Relaxed crystal structures

HfTi2O3 (P-6), relaxed in r2SCAN+U:
{"group": "P-6", "cell": {"a": 5.101, "c": 3.007}, "sites": [["Ti", "1a", 0, 0, 0], ["Hf", "1d", "1/3", "2/3", 0.5], ["Ti", "1f", "2/3", "1/3", 0.5], ["O", "3j", 0.3942, 0.0008, 0]]}

Ti2NbO3 (P-62m), relaxed in r2SCAN+U:
{"group": "P-62m", "cell": {"a": 5.136, "c": 2.879}, "sites": [["Nb", "1a", 0, 0, 0], ["Ti", "2d", "1/3", "2/3", 0.5], ["O", "3f", 0.3998, 0, 0]]}

TiNbO2 (R-3m), relaxed in r2SCAN+U:
{"group": "R-3m", "cell": {"a": 5.903, "c": 14.162}, "sites": [["Ti", "9e", 0.5, 0, 0], ["Nb", "9d", 0.5, 0, 0.5], ["O", "18h", 0.4968, 0.5032, 0.2519]]}

TiOTe (P213), relaxed in r2SCAN+U:
{"group": "P2_13", "cell": {"a": 5.83}, "sites": [["Ti", "4a", 0.0828, 0.0828, 0.0828], ["Te", "4a", 0.3474, 0.3474, 0.3474], ["O", "4a", 0.6442, 0.6442, 0.6442]]}

Ti2O2Te (I4/mmm), relaxed in r2SCAN+U:
{"group": "I4/mmm", "cell": {"a": 3.623, "c": 11.344}, "sites": [["Ti", "4e", 0, 0, 0.3364], ["O", "4d", 0, 0.5, 0.25], ["Te", "2a", 0, 0, 0]]}

Ti2O2Te (P42/nmc), relaxed in r2SCAN+U:
{"group": "P4_2/nmc", "origin": 1, "cell": {"a": 3.779, "c": 11.923}, "sites": [["Te", "2a", 0, 0, 0], ["Ti", "4d", 0, 0.5, 0.1743], ["O", "4c", 0, 0, 0.2832]]}

Ti2O2Te (C2), relaxed in r2SCAN+U:
{"group": "C2", "cell": {"a": 6.16, "b": 3.546, "c": 6.793, "beta": 90.49}, "sites": [["Ti", "4c", 0.1678, 0, 0.3143], ["O", "4c", 0.1649, 0.0037, 0.6207], ["Te", "2a", 0, 0.487, 0]]}
